Relaxed structures: ZnS0.6875Te0.3125/Zn0.9375Mg0.0625S0.3125Se0.6875 on GaAs(001)

Each layer is strained to the substrate's lattice, and an alloy is one quasirandom cell.

A superlattice of the two layers (MgS27Se15Te6Zn47), relaxed in r2SCAN:
96
Lattice="7.9917 0 0 0 7.9917 0 0 0 33.0312" pbc="T T T"
Zn 3.846 0.002 0.633
Zn 0.146 0.078 0.676
Zn 3.986 3.988 0.819
Zn 0.017 3.946 0.865
S 2.014 0.01 2.082
Te 5.978 0.007 2.103
S 2.017 3.991 2.15
S 5.977 3.994 2.15
Zn 2.02 1.975 3.408
Zn 2.019 6.021 3.411
Zn 5.973 2.133 3.575
Zn 5.978 5.864 3.578
S 0.055 1.995 4.736
S 0.056 6.007 4.749
S 3.941 1.993 4.784
S 3.943 6.001 4.817
Zn 0.152 3.996 5.973
Zn 3.843 3.972 6.049
Zn 0.02 0.014 6.067
Zn 3.975 0.03 6.129
S 1.967 0.03 7.427
S 6.027 0.057 7.406
S 1.964 3.96 7.427
Te 6.023 3.977 7.456
Zn 1.985 5.974 8.643
Zn 1.867 2.013 8.801
Zn 6.004 6.194 8.809
Zn 6.152 1.847 8.971
S 0.066 1.998 10.365
Te 3.955 1.984 10.366
Te 0.054 5.995 10.366
Te 3.947 5.979 10.359
Zn 0.191 0.147 11.809
Zn 0.021 3.857 11.889
Zn 4.018 3.973 12.038
Zn 3.792 7.976 11.974
Te 6.028 0.014 13.292
S 1.977 3.965 13.273
S 6.042 3.96 13.281
S 1.947 0.023 13.365
Zn 1.982 2.029 14.639
Zn 1.967 5.956 14.594
Zn 6.03 5.833 14.711
Zn 6.007 2.141 14.762
S 3.958 2.045 15.944
S 3.962 5.938 15.914
S 0.038 2.039 15.993
S 0.04 5.931 15.98
Zn 3.981 7.987 17.142
Zn 0.012 7.978 17.194
Zn 0.09 3.987 17.334
Zn 3.908 3.992 17.279
Se 2.017 0.003 18.61
Se 5.973 0.013 18.577
Se 5.975 3.977 18.633
S 2.019 3.979 18.682
Zn 2.013 2.031 20.027
Zn 2.059 5.947 19.974
Zn 5.916 6.01 19.987
Zn 5.979 1.977 20.065
S 0.011 1.983 21.33
S 3.988 5.997 21.329
Se 7.985 5.998 21.309
S 3.983 1.985 21.352
Zn 7.977 3.941 22.645
Zn 4.003 4.003 22.611
Zn 0.044 0.039 22.686
Zn 3.948 7.974 22.65
Se 2.003 4.038 24.023
S 2.004 7.938 23.999
Se 5.983 0.015 24.066
Se 5.982 3.989 24.07
Mg 1.994 1.919 25.433
Zn 1.994 6.059 25.422
Zn 5.979 2.005 25.518
Zn 5.994 5.999 25.492
Se 0.017 6.003 26.904
Se 3.975 6.009 26.901
Se 4.017 2 26.958
Se 7.954 1.995 26.963
Zn 4.008 0.001 28.357
Zn 0.046 4.012 28.367
Zn 3.949 4.011 28.354
Zn 7.972 7.979 28.369
S 2.006 3.989 29.691
Se 5.983 4.001 29.745
Se 2.002 0.011 29.767
Se 5.982 0.002 29.807
Zn 2.008 2.098 31.109
Zn 2.06 5.897 31.06
Zn 5.979 2.025 31.215
Zn 5.918 5.973 31.192
S 0.038 2.062 32.454
S 3.953 2.051 32.458
S 3.945 5.941 32.467
Se 0.039 5.951 32.46
